Relaxed structures from a DFT study of Cl at the Σ11 (332)[1-10] symmetric tilt grain boundary in bcc Mo

They can include metastable forms and reference structures, such as a clean host or a free molecule. Learned potentials proposed many of the starting structures, and made any amorphous part.

A periodic cell (ClMo151), relaxed in r2SCAN with the first 24 atoms held:
152
Lattice="8.9117 5.225 0 -8.9117 5.225 0 0 0 25.9668" pbc="T T T"
Mo 0 1.098 0.653
Mo -4.456 6.323 0.653
Mo 0 6.323 0.653
Mo 4.456 6.323 0.653
Mo -6.684 4.911 0.96
Mo -2.228 4.911 0.96
Mo 2.228 4.911 0.96
Mo 6.684 4.911 0.96
Mo -4.456 3.46 1.868
Mo 0 3.46 1.868
Mo 4.456 3.46 1.868
Mo 0 8.685 1.868
Mo 0 0.848 24.099
Mo -4.456 6.073 24.099
Mo 0 6.073 24.099
Mo 4.456 6.073 24.099
Mo -2.228 2.299 25.007
Mo 2.228 2.299 25.007
Mo -2.228 7.524 25.007
Mo 2.228 7.524 25.007
Mo -4.456 3.711 25.314
Mo 0 3.711 25.314
Mo 4.456 3.711 25.314
Mo 0 8.936 25.314
Mo -2.227 2.031 2.455
Mo 2.228 2.03 2.453
Mo -2.227 7.255 2.45
Mo 2.228 7.257 2.454
Mo 0.002 0.59 3.148
Mo -4.452 5.813 3.148
Mo 4.459 5.814 3.148
Mo 0 5.815 3.15
Mo -6.682 4.406 3.783
Mo -2.225 4.406 3.785
Mo 2.23 4.407 3.784
Mo 6.687 4.406 3.786
Mo -4.453 2.973 4.493
Mo 0.003 2.975 4.491
Mo 4.459 2.975 4.486
Mo 0.001 8.2 4.492
Mo -2.223 1.552 5.141
Mo 2.24 1.558 5.143
Mo -2.228 6.781 5.148
Mo 2.234 6.776 5.14
Mo 0.007 0.126 5.82
Mo 4.46 5.341 5.823
Mo -4.453 5.351 5.821
Mo 0.005 5.351 5.821
Mo -6.677 3.925 6.488
Mo -2.219 3.927 6.49
Mo 2.235 3.922 6.493
Mo 6.687 3.922 6.494
Mo 0.01 2.499 7.16
Mo -4.444 7.723 7.196
Mo 0.006 7.724 7.161
Mo 4.466 7.725 7.163
Mo -6.675 6.294 7.846
Mo -2.221 6.294 7.841
Mo 2.238 6.3 7.845
Mo 6.69 6.296 7.839
Mo -4.438 4.883 8.484
Mo 0.009 4.876 8.493
Mo 4.464 4.873 8.495
Mo 0.003 10.093 8.484
Mo -2.215 3.44 9.187
Mo 2.248 3.45 9.2
Mo -2.225 8.671 9.212
Mo 2.242 8.664 9.188
Mo 0 2.032 9.826
Mo 0.001 7.255 9.826
Mo 4.476 7.263 9.829
Mo -4.411 7.273 9.853
Mo -6.708 5.807 10.456
Mo 2.241 5.829 10.524
Mo 6.7 5.813 10.528
Mo -2.216 5.839 10.554
Mo -4.387 4.399 11.089
Mo 0.011 4.395 11.105
Mo 4.487 4.418 11.125
Mo -0.003 9.607 11.107
Mo -2.19 2.957 12.01
Mo 2.221 3.058 11.988
Mo 2.221 8.176 11.977
Mo -2.202 8.085 12.139
Mo 0.005 1.527 12.327
Mo 0.023 6.752 12.336
Mo 4.468 6.792 12.331
Cl -5.259 6.282 12.448
Mo 0.019 4.125 13.625
Mo 4.487 4.159 13.609
Mo -0.021 9.36 13.634
Mo -4.449 4.054 13.659
Mo -2.194 5.518 13.914
Mo 2.243 5.547 13.95
Mo 6.675 5.568 13.965
Mo -6.783 5.478 14.121
Mo -4.401 6.972 14.732
Mo -0.009 6.981 14.85
Mo -0.021 1.759 14.864
Mo 4.453 6.982 14.865
Mo -2.233 3.182 15.435
Mo 2.244 3.176 15.407
Mo -2.246 8.393 15.414
Mo 2.208 8.401 15.455
Mo -4.448 4.641 16.144
Mo -0.008 4.629 16.127
Mo 4.449 4.614 16.12
Mo -0.037 9.841 16.16
Mo -6.681 6.036 16.762
Mo -2.239 6.035 16.757
Mo 2.223 6.024 16.768
Mo 6.667 6.032 16.778
Mo -4.455 7.475 17.436
Mo -0.003 2.244 17.477
Mo -0.013 7.469 17.478
Mo 4.449 7.466 17.478
Mo -2.23 3.669 18.128
Mo 2.223 3.664 18.115
Mo -2.242 8.886 18.128
Mo 2.219 8.89 18.127
Mo -4.461 5.098 18.797
Mo -0.008 5.094 18.8
Mo 4.45 5.087 18.801
Mo -0.005 10.323 18.809
Mo -6.682 6.526 19.474
Mo -2.239 6.524 19.469
Mo 2.222 6.52 19.473
Mo 6.677 6.524 19.475
Mo -4.461 2.726 20.148
Mo -0.002 2.727 20.148
Mo 4.448 2.724 20.144
Mo -0.006 7.948 20.147
Mo -6.687 4.153 20.827
Mo -2.232 4.155 20.824
Mo 2.224 4.154 20.823
Mo 6.68 4.153 20.825
Mo -0.006 0.353 21.475
Mo -4.459 5.578 21.473
Mo -0.006 5.58 21.472
Mo 4.451 5.578 21.474
Mo -2.229 1.786 22.181
Mo 2.226 1.784 22.178
Mo -2.229 7.01 22.18
Mo 2.226 7.01 22.181
Mo -4.458 3.196 22.816
Mo -0.003 3.196 22.817
Mo 4.453 3.195 22.816
Mo -0.004 8.421 22.819
Mo -6.686 4.643 23.512
Mo -2.229 4.642 23.513
Mo 2.226 4.641 23.513
Mo 6.681 4.64 23.516

A slab (ClMo152), relaxed in r2SCAN with the first 24 atoms held:
153
Lattice="8.9117 5.225 0 -8.9117 5.225 0 0 0 37.54" pbc="T T F"
Mo -0.002 0.821 16.909
Mo -4.458 6.046 16.909
Mo -0.002 6.046 16.909
Mo 4.454 6.046 16.909
Mo -2.23 2.281 17.808
Mo 2.226 2.281 17.808
Mo -2.23 7.506 17.808
Mo 2.226 7.506 17.808
Mo -4.458 3.699 18.123
Mo -0.002 3.699 18.123
Mo 4.454 3.699 18.123
Mo -0.002 8.924 18.123
Mo -0.002 1.111 19.419
Mo -4.458 6.336 19.419
Mo -0.002 6.336 19.419
Mo 4.454 6.336 19.419
Mo -6.686 4.928 19.713
Mo -2.23 4.928 19.713
Mo 2.226 4.928 19.713
Mo 6.682 4.928 19.713
Mo -4.458 3.476 20.641
Mo -0.002 3.476 20.641
Mo 4.454 3.476 20.641
Mo -0.002 8.701 20.641
Mo -4.458 4.199 6.487
Mo -0.002 4.199 6.487
Mo 4.454 4.199 6.487
Mo -0.002 9.424 6.487
Mo -6.687 5.54 7.046
Mo -2.231 5.54 7.046
Mo 2.225 5.54 7.046
Mo 6.681 5.54 7.046
Mo -0.002 1.807 7.62
Mo -4.458 7.032 7.62
Mo -0.002 7.032 7.62
Mo 4.454 7.032 7.62
Mo -2.228 3.155 8.18
Mo 2.228 3.154 8.18
Mo -2.228 8.38 8.18
Mo 2.228 8.38 8.18
Mo -4.457 4.621 8.91
Mo -0.001 4.621 8.91
Mo 4.455 4.621 8.91
Mo -0.001 9.846 8.91
Mo -6.685 6.01 9.569
Mo -2.229 6.01 9.569
Mo 2.227 6.01 9.569
Mo 6.682 6.01 9.569
Mo 0 2.244 10.251
Mo -4.456 7.469 10.251
Mo 0 7.469 10.251
Mo 4.455 7.469 10.251
Mo -2.231 3.654 10.927
Mo 2.225 3.654 10.927
Mo -2.231 8.879 10.927
Mo 2.225 8.879 10.927
Mo -4.457 5.084 11.63
Mo -0.001 5.084 11.63
Mo 4.455 5.084 11.63
Mo -0.001 10.309 11.63
Mo -6.686 6.516 12.287
Mo -2.231 6.516 12.287
Mo 2.225 6.516 12.287
Mo 6.681 6.515 12.287
Mo -4.459 2.72 12.956
Mo -0.003 2.72 12.956
Mo 4.453 2.72 12.956
Mo -0.003 7.944 12.956
Mo -6.686 4.139 13.64
Mo -2.23 4.138 13.64
Mo 2.226 4.139 13.64
Mo 6.682 4.139 13.64
Mo -0.003 0.335 14.276
Mo -4.459 5.56 14.276
Mo -0.003 5.56 14.276
Mo 4.453 5.56 14.276
Mo -2.23 1.765 14.979
Mo 2.225 1.765 14.979
Mo -2.23 6.99 14.979
Mo 2.226 6.99 14.979
Mo -4.459 3.173 15.62
Mo -0.003 3.173 15.62
Mo 4.453 3.173 15.62
Mo -0.003 8.398 15.62
Mo -6.687 4.621 16.31
Mo -2.231 4.621 16.31
Mo 2.225 4.621 16.31
Mo 6.681 4.621 16.311
Mo -2.231 2.046 21.225
Mo 2.225 2.045 21.229
Mo -2.231 7.268 21.229
Mo 2.224 7.27 21.228
Mo -0.004 0.598 21.921
Mo -4.46 5.822 21.92
Mo -0.002 5.822 21.92
Mo 4.453 5.823 21.92
Mo -6.686 4.415 22.561
Mo -2.23 4.414 22.56
Mo 2.225 4.415 22.56
Mo 6.681 4.417 22.557
Mo -4.459 2.985 23.264
Mo -0.003 2.984 23.265
Mo 4.453 2.986 23.265
Mo -0.004 8.211 23.265
Mo -2.23 1.562 23.898
Mo 2.225 1.564 23.898
Mo -2.23 6.79 23.895
Mo 2.227 6.789 23.898
Mo -0.001 0.143 24.583
Mo -4.459 5.368 24.583
Mo -0.002 5.368 24.584
Mo 4.451 5.367 24.583
Mo -6.689 3.938 25.255
Mo -2.23 3.94 25.251
Mo 2.228 3.939 25.255
Mo 6.682 3.936 25.26
Mo 0.001 2.508 25.911
Mo -4.464 7.728 25.912
Mo 0.005 7.727 25.911
Mo 4.452 7.733 25.911
Mo -6.684 6.301 26.616
Mo -2.23 6.301 26.609
Mo 2.224 6.301 26.617
Mo 6.68 6.311 26.611
Mo -4.465 4.892 27.285
Mo 0.008 4.892 27.286
Mo 4.456 4.891 27.291
Mo -0.001 10.116 27.292
Mo -2.23 8.677 27.916
Mo -2.229 3.431 27.971
Mo 2.229 3.427 27.982
Mo 2.224 8.652 27.981
Mo 0.004 2.042 28.63
Mo -4.443 7.275 28.64
Mo -0.015 7.274 28.64
Mo 4.449 7.267 28.631
Mo -2.229 5.811 29.293
Mo -6.667 5.804 29.366
Mo 2.211 5.804 29.365
Mo 6.683 5.795 29.354
Mo 4.454 4.441 29.914
Mo -4.447 4.476 29.924
Mo -0.013 4.476 29.924
Mo -0.003 9.667 29.912
Mo 2.242 2.94 30.5
Mo -2.23 2.97 30.491
Mo -2.23 8.206 30.507
Mo 2.207 8.165 30.501
Mo -0.002 1.624 31.043
Mo 4.452 6.849 31.043
Mo -4.392 6.814 31.109
Mo -0.067 6.813 31.108
Cl -2.23 7.102 32.742

A slab (ClMo151), relaxed in r2SCAN with the first 24 atoms held:
152
Lattice="8.9117 5.225 0 -8.9117 5.225 0 0 0 37.54" pbc="T T F"
Mo -0.002 0.821 16.909
Mo -4.458 6.046 16.909
Mo -0.002 6.046 16.909
Mo 4.454 6.046 16.909
Mo -2.23 2.281 17.808
Mo 2.226 2.281 17.808
Mo -2.23 7.506 17.808
Mo 2.226 7.506 17.808
Mo -4.458 3.699 18.123
Mo -0.002 3.699 18.123
Mo 4.454 3.699 18.123
Mo -0.002 8.924 18.123
Mo -0.002 1.111 19.419
Mo -4.458 6.336 19.419
Mo -0.002 6.336 19.419
Mo 4.454 6.336 19.419
Mo -6.686 4.928 19.713
Mo -2.23 4.928 19.713
Mo 2.226 4.928 19.713
Mo 6.682 4.928 19.713
Mo -4.458 3.476 20.641
Mo -0.002 3.476 20.641
Mo 4.454 3.476 20.641
Mo -0.002 8.701 20.641
Mo -4.458 4.199 6.486
Mo -0.002 4.199 6.486
Mo 4.454 4.199 6.486
Mo -0.002 9.424 6.486
Mo -6.686 5.54 7.046
Mo -2.23 5.54 7.046
Mo 2.225 5.54 7.046
Mo 6.681 5.54 7.046
Mo -0.002 1.807 7.62
Mo -4.458 7.032 7.62
Mo -0.002 7.032 7.62
Mo 4.454 7.032 7.62
Mo -2.228 3.155 8.18
Mo 2.228 3.155 8.18
Mo -2.228 8.38 8.18
Mo 2.228 8.38 8.18
Mo -4.457 4.622 8.91
Mo -0.001 4.622 8.91
Mo 4.455 4.622 8.909
Mo -0.001 9.847 8.91
Mo -6.685 6.01 9.569
Mo -2.229 6.01 9.569
Mo 2.227 6.01 9.569
Mo 6.683 6.01 9.569
Mo 0 2.244 10.251
Mo -4.456 7.469 10.251
Mo 0 7.469 10.251
Mo 4.456 7.469 10.251
Mo -2.231 3.654 10.927
Mo 2.225 3.654 10.927
Mo -2.231 8.879 10.927
Mo 2.225 8.879 10.927
Mo -4.457 5.084 11.63
Mo -0.001 5.084 11.63
Mo 4.455 5.084 11.63
Mo -0.001 10.309 11.63
Mo -6.686 6.516 12.287
Mo -2.23 6.516 12.287
Mo 2.226 6.516 12.287
Mo 6.681 6.516 12.287
Mo -4.459 2.72 12.956
Mo -0.003 2.72 12.956
Mo 4.453 2.72 12.955
Mo -0.003 7.945 12.955
Mo -6.686 4.139 13.64
Mo -2.23 4.139 13.64
Mo 2.226 4.139 13.64
Mo 6.682 4.139 13.64
Mo -0.003 0.335 14.276
Mo -4.459 5.56 14.276
Mo -0.003 5.56 14.276
Mo 4.453 5.56 14.276
Mo -2.23 1.766 14.979
Mo 2.226 1.766 14.979
Mo -2.23 6.991 14.979
Mo 2.226 6.991 14.979
Mo -4.459 3.174 15.619
Mo -0.003 3.174 15.62
Mo 4.453 3.174 15.62
Mo -0.003 8.399 15.62
Mo -6.686 4.621 16.31
Mo -2.231 4.621 16.31
Mo 2.225 4.622 16.31
Mo 6.681 4.621 16.31
Mo -2.231 2.043 21.228
Mo 2.225 2.042 21.226
Mo -2.231 7.268 21.224
Mo 2.225 7.269 21.229
Mo -0.001 0.598 21.923
Mo -4.459 5.82 21.921
Mo -0.005 5.823 21.923
Mo 4.452 5.824 21.919
Mo -6.688 4.414 22.561
Mo -2.229 4.415 22.561
Mo 2.224 4.412 22.562
Mo 6.682 4.413 22.562
Mo -4.458 2.981 23.268
Mo -0.004 2.982 23.261
Mo 4.453 2.985 23.256
Mo -0.004 8.208 23.261
Mo -2.232 1.56 23.896
Mo 2.235 1.563 23.904
Mo -2.238 6.787 23.905
Mo 2.226 6.786 23.897
Mo -0.002 0.143 24.586
Mo -4.46 5.366 24.586
Mo -0.002 5.367 24.586
Mo 4.452 5.352 24.589
Mo -6.691 3.935 25.251
Mo -2.226 3.936 25.252
Mo 2.221 3.931 25.252
Mo 6.684 3.931 25.254
Mo 0.003 2.503 25.906
Mo -4.457 7.728 25.943
Mo -0.008 7.729 25.906
Mo 4.455 7.734 25.914
Mo -6.685 6.302 26.62
Mo -2.232 6.302 26.619
Mo 2.229 6.302 26.617
Mo 6.678 6.302 26.616
Mo -4.457 4.881 27.286
Mo 0.011 4.883 27.295
Mo 4.453 4.887 27.265
Mo -0.012 10.107 27.295
Mo -2.208 3.436 27.96
Mo 2.235 3.434 27.992
Mo -2.237 8.66 27.992
Mo 2.205 8.659 27.959
Mo 0.01 2.031 28.625
Mo -4.457 7.242 28.638
Mo -0.015 7.256 28.626
Mo 4.456 7.285 28.638
Mo -6.642 5.846 29.33
Mo -2.272 5.842 29.33
Mo 2.24 5.806 29.337
Mo 6.668 5.807 29.335
Mo -4.46 4.435 29.852
Mo 0.04 4.446 29.921
Mo 4.455 4.484 29.9
Mo -0.045 9.671 29.922
Mo 2.217 2.927 30.518
Mo -2.21 2.972 30.471
Mo -2.224 8.152 30.519
Mo 2.206 8.196 30.469
Mo -0.022 1.603 31.045
Mo 0.013 6.829 31.044
Mo 4.452 6.918 31.067
Cl 4.462 3.273 32.069

A slab (ClMo152), relaxed in r2SCAN with the first 24 atoms held:
153
Lattice="8.9117 5.225 0 -8.9117 5.225 0 0 0 37.54" pbc="T T F"
Mo -0.002 0.821 16.909
Mo -4.458 6.046 16.909
Mo -0.002 6.046 16.909
Mo 4.454 6.046 16.909
Mo -2.23 2.281 17.808
Mo 2.226 2.281 17.808
Mo -2.23 7.506 17.808
Mo 2.226 7.506 17.808
Mo -4.458 3.699 18.123
Mo -0.002 3.699 18.123
Mo 4.454 3.699 18.123
Mo -0.002 8.924 18.123
Mo -0.002 1.111 19.419
Mo -4.458 6.336 19.419
Mo -0.002 6.336 19.419
Mo 4.454 6.336 19.419
Mo -6.686 4.928 19.713
Mo -2.23 4.928 19.713
Mo 2.226 4.928 19.713
Mo 6.682 4.928 19.713
Mo -4.458 3.476 20.641
Mo -0.002 3.476 20.641
Mo 4.454 3.476 20.641
Mo -0.002 8.701 20.641
Mo -4.458 4.199 6.486
Mo -0.002 4.199 6.486
Mo 4.454 4.199 6.486
Mo -0.002 9.424 6.486
Mo -6.687 5.54 7.046
Mo -2.231 5.54 7.046
Mo 2.225 5.54 7.046
Mo 6.681 5.54 7.046
Mo -0.002 1.807 7.62
Mo -4.458 7.032 7.62
Mo -0.002 7.032 7.62
Mo 4.454 7.032 7.62
Mo -2.228 3.154 8.18
Mo 2.228 3.154 8.18
Mo -2.228 8.379 8.18
Mo 2.228 8.379 8.18
Mo -4.457 4.621 8.91
Mo -0.001 4.622 8.91
Mo 4.455 4.621 8.91
Mo -0.001 9.847 8.91
Mo -6.685 6.01 9.569
Mo -2.229 6.01 9.569
Mo 2.227 6.01 9.569
Mo 6.682 6.01 9.569
Mo 0 2.244 10.251
Mo -4.456 7.469 10.251
Mo 0 7.469 10.252
Mo 4.456 7.469 10.251
Mo -2.231 3.654 10.927
Mo 2.225 3.654 10.927
Mo -2.231 8.879 10.927
Mo 2.225 8.879 10.927
Mo -4.457 5.084 11.63
Mo -0.001 5.084 11.63
Mo 4.455 5.084 11.63
Mo -0.001 10.309 11.63
Mo -6.686 6.516 12.287
Mo -2.231 6.516 12.287
Mo 2.225 6.516 12.287
Mo 6.681 6.516 12.287
Mo -4.459 2.72 12.956
Mo -0.003 2.72 12.956
Mo 4.453 2.72 12.956
Mo -0.003 7.945 12.956
Mo -6.686 4.139 13.64
Mo -2.23 4.139 13.64
Mo 2.226 4.139 13.64
Mo 6.682 4.139 13.64
Mo -0.003 0.335 14.276
Mo -4.459 5.56 14.276
Mo -0.003 5.56 14.276
Mo 4.453 5.56 14.276
Mo -2.23 1.766 14.979
Mo 2.226 1.766 14.979
Mo -2.23 6.991 14.979
Mo 2.226 6.991 14.979
Mo -4.459 3.173 15.619
Mo -0.003 3.173 15.62
Mo 4.453 3.173 15.619
Mo -0.003 8.398 15.62
Mo -6.687 4.621 16.31
Mo -2.231 4.621 16.31
Mo 2.225 4.621 16.31
Mo 6.681 4.621 16.31
Mo -2.231 2.045 21.229
Mo 2.224 2.046 21.227
Mo -2.23 7.27 21.227
Mo 2.225 7.27 21.227
Mo -0.002 0.598 21.921
Mo -4.459 5.823 21.921
Mo -0.003 5.823 21.922
Mo 4.453 5.823 21.92
Mo -6.685 4.416 22.561
Mo -2.231 4.414 22.562
Mo 2.225 4.414 22.562
Mo 6.682 4.415 22.561
Mo -4.46 2.985 23.264
Mo -0.003 2.986 23.268
Mo 4.453 2.984 23.264
Mo -0.003 8.209 23.266
Mo -2.228 1.562 23.9
Mo 2.226 1.563 23.899
Mo -2.229 6.788 23.897
Mo 2.226 6.787 23.898
Mo 0 0.143 24.584
Mo -4.46 5.369 24.586
Mo -0.002 5.367 24.587
Mo 4.452 5.369 24.583
Mo -6.686 3.94 25.254
Mo -2.231 3.94 25.254
Mo 2.225 3.936 25.255
Mo 6.683 3.939 25.253
Mo 0 2.508 25.918
Mo -4.459 7.733 25.909
Mo -0.001 7.732 25.91
Mo 4.456 7.73 25.91
Mo -6.69 6.304 26.621
Mo -2.23 6.3 26.612
Mo 2.223 6.302 26.614
Mo 6.684 6.302 26.61
Mo -4.461 4.895 27.288
Mo -0.007 4.894 27.293
Mo 4.455 4.887 27.281
Mo 0.002 10.116 27.294
Mo -2.233 3.43 27.968
Mo 2.231 3.438 27.981
Mo -2.227 8.656 27.964
Mo 2.222 8.659 27.966
Mo 0.009 2.052 28.64
Mo -4.457 7.267 28.622
Mo -0.001 7.262 28.629
Mo 4.451 7.259 28.622
Mo 2.225 5.804 29.328
Mo -6.701 5.819 29.385
Mo -2.213 5.795 29.358
Mo 6.689 5.794 29.351
Mo -4.467 4.459 29.911
Mo 4.448 4.453 29.918
Mo -0.013 9.677 29.935
Mo -0.009 4.466 29.958
Mo -2.301 2.943 30.468
Mo -2.231 8.186 30.487
Mo 2.228 8.181 30.485
Mo 2.324 2.949 30.556
Mo -0.051 1.627 31.051
Mo -4.425 6.831 31.061
Mo 4.441 6.84 31.058
Mo -0.002 6.887 31.068
Cl 0.797 3.671 32.419
